Relaxed structures: R3m NiS(02-21) on Pm-3m Ca3SnO(110)

2 cells of NiS(02-21) on 2 of Ca3SnO(110), with [01-1-4] along [1-10]; the film is strained by +1.5% and −1.0% in the plane and +0.1% along its normal. The learned potential PET-MAD placed the film on the substrate, for up to three pairs of terminations. DFT then relaxed up to 6 Å on each side of the interface, with the rest of the substrate held and the rest of the film rigid, and the same atoms of each slab alone.

The interface (42 Ca, 30 Ni, 14 O, 30 S and 14 Sn atoms), relaxed in r2SCAN+rVV10:
130
Lattice="0 6.8006 0 -9.6175 0 0 0 0 50.4" pbc="T T F"
Ca -7.22 5.445 7.307
Ca -2.411 5.445 7.307
Ca -4.812 3.309 8.617
Ca -0.003 3.309 8.617
O -7.22 3.603 8.661
O -2.411 3.603 8.661
Sn -4.813 6.731 8.713
Sn -0.004 6.731 8.713
Ca -7.214 1.62 10.149
Ca -2.405 1.62 10.149
Ca -7.214 5.021 10.491
Ca -2.405 5.021 10.491
Ca -4.81 0.031 12.054
Ca -0.001 0.031 12.054
Sn -4.811 3.364 12.071
Sn -0.003 3.364 12.071
O -7.216 6.799 12.084
O -2.408 6.799 12.084
Ca -7.213 1.7 13.743
Ca -2.404 1.7 13.743
Ca -7.213 5.101 13.743
Ca -2.404 5.101 13.743
Sn -4.809 0 15.443
Sn 0 0 15.443
O -7.213 3.4 15.443
Ca -4.809 3.4 15.443
O -2.404 3.4 15.443
Ca 0 3.4 15.443
Ca -7.213 1.7 17.143
Ca -2.404 1.7 17.143
Ca -7.213 5.101 17.143
Ca -2.404 5.101 17.143
O -7.213 0 18.843
Ca -4.809 0 18.843
O -2.404 0 18.843
Ca 0 0 18.843
Sn -4.809 3.4 18.843
Sn 0 3.4 18.843
Ca -7.213 1.7 20.543
Ca -2.404 1.7 20.543
Ca -7.213 5.101 20.543
Ca -2.404 5.101 20.543
Sn -4.809 0 22.243
Sn 0 0 22.243
O -7.213 3.4 22.243
Ca -4.809 3.4 22.243
O -2.404 3.4 22.243
Ca 0 3.4 22.243
Ca -7.213 1.7 23.944
Ca -2.404 1.7 23.944
Ca -7.213 5.101 23.944
Ca -2.404 5.101 23.944
Sn -9.613 3.371 25.545
Ca -9.586 0.024 25.595
Ca -4.829 0.022 25.622
Sn -4.811 3.413 25.643
O -7.204 6.778 25.566
O -2.402 6.791 25.567
Ca -7.294 4.97 27.288
Ca -2.381 1.627 27.375
Ca -2.311 4.966 27.353
Ca -7.182 1.732 27.653
O -2.309 3.306 28.812
Sn -4.775 6.482 28.839
Sn -0.006 6.748 28.788
O -7.45 3.53 28.998
Ca -0.134 3.152 29.532
Ca -4.346 3.236 29.646
Ca -7.31 5.282 30.48
Ca -2.332 6.153 31.009
S -4.899 0.965 31.216
S -0.037 4.77 31.893
S -8.199 1.053 32.248
S -3.445 3.912 32.273
Ni -1.401 3.249 32.464
Ni -6.279 0.076 32.594
Ni -5.241 2.734 32.829
Ni -8.471 3.315 32.976
S -6.566 4.609 33.049
Ni -3.946 0.568 33.139
S -1.832 1.273 33.075
Ni -0.14 6.632 33.186
Ni -2.658 4.687 34.196
Ni -7.465 1.372 34.325
S -5.677 2.499 34.933
S -4.197 6.057 34.861
S -9.054 2.674 34.971
S -1.002 5.82 35.009
Ni -1.281 1.34 35.285
Ni -6.072 4.73 35.282
Ni -3.881 1.389 35.426
Ni -8.716 4.797 35.387
S -2.571 3.143 35.782
S -7.367 6.524 35.769
Ni -7.416 3.04 36.573
Ni -2.572 6.445 36.588
S -4.187 0.924 37.487
S -0.963 0.931 37.489
S -8.996 4.324 37.487
S -5.772 4.331 37.489
Ni -3.832 3.196 37.792
Ni -1.313 3.2 37.792
Ni -8.641 6.596 37.792
Ni -6.121 6.6 37.792
S -7.383 1.555 38.316
S -2.574 4.956 38.316
Ni -2.573 1.469 39.05
Ni -7.382 4.869 39.05
S -4.169 2.756 39.97
S -0.981 2.758 39.971
S -8.978 6.156 39.97
S -5.79 6.158 39.971
Ni -8.679 1.606 40.314
Ni -6.088 1.606 40.315
Ni -3.87 5.006 40.314
Ni -1.28 5.006 40.315
S -7.384 3.345 40.658
S -2.576 6.746 40.658
Ni -2.574 3.328 41.63
Ni -7.383 6.728 41.63
Ni -3.838 0.098 42.446
Ni -1.312 0.097 42.447
Ni -8.647 3.498 42.446
Ni -6.12 3.498 42.447
S -9.039 1.212 42.519
S -5.728 1.212 42.519
S -4.23 4.612 42.519
S -0.919 4.612 42.519
S -2.575 1.687 43.09
S -7.383 5.088 43.09

The strained slab of R3m NiS(02-21) alone (30 Ni and 30 S atoms), relaxed in r2SCAN+rVV10:
60
Lattice="0 6.8006 0 -9.6175 0 0 0 0 25.6" pbc="T T F"
S -5.097 1.122 7.134
S -0.288 4.522 7.134
S -8.549 0.773 7.713
S -3.74 4.173 7.714
Ni -1.772 3.214 7.783
Ni -6.581 6.615 7.783
Ni -5.574 2.976 8.171
Ni -0.765 6.376 8.171
Ni -8.659 3.196 8.284
Ni -3.851 6.597 8.284
S -2.152 1.238 8.513
S -6.961 4.639 8.514
Ni -7.413 1.328 9.485
Ni -2.605 4.729 9.486
S -5.717 2.454 10.311
S -8.997 2.554 10.337
S -0.907 5.855 10.31
S -4.189 5.954 10.337
Ni -1.29 1.319 10.622
Ni -6.099 4.72 10.623
Ni -3.827 1.319 10.663
Ni -8.635 4.72 10.663
S -2.573 3.123 11.1
S -7.382 6.524 11.1
Ni -7.35 3.024 11.944
Ni -2.541 6.425 11.944
S -4.15 0.922 12.815
S -0.926 0.929 12.816
S -8.959 4.322 12.815
S -5.735 4.329 12.816
Ni -3.795 3.194 13.119
Ni -1.276 3.198 13.12
Ni -8.604 6.594 13.119
Ni -6.084 6.598 13.12
S -7.346 1.553 13.643
S -2.537 4.954 13.643
Ni -2.536 1.467 14.378
Ni -7.345 4.867 14.378
S -4.132 2.754 15.297
S -0.944 2.756 15.299
S -8.941 6.154 15.297
S -5.753 6.156 15.299
Ni -8.642 1.604 15.641
Ni -6.051 1.604 15.642
Ni -3.833 5.004 15.641
Ni -1.242 5.004 15.642
S -7.347 3.343 15.986
S -2.539 6.744 15.986
Ni -2.537 3.325 16.957
Ni -7.346 6.726 16.957
Ni -3.801 0.096 17.774
Ni -1.274 0.095 17.774
S -9.002 1.21 17.847
S -5.691 1.21 17.846
Ni -8.61 3.496 17.774
Ni -6.083 3.496 17.774
S -4.193 4.611 17.847
S -0.882 4.61 17.846
S -2.537 1.685 18.417
S -7.346 5.086 18.417
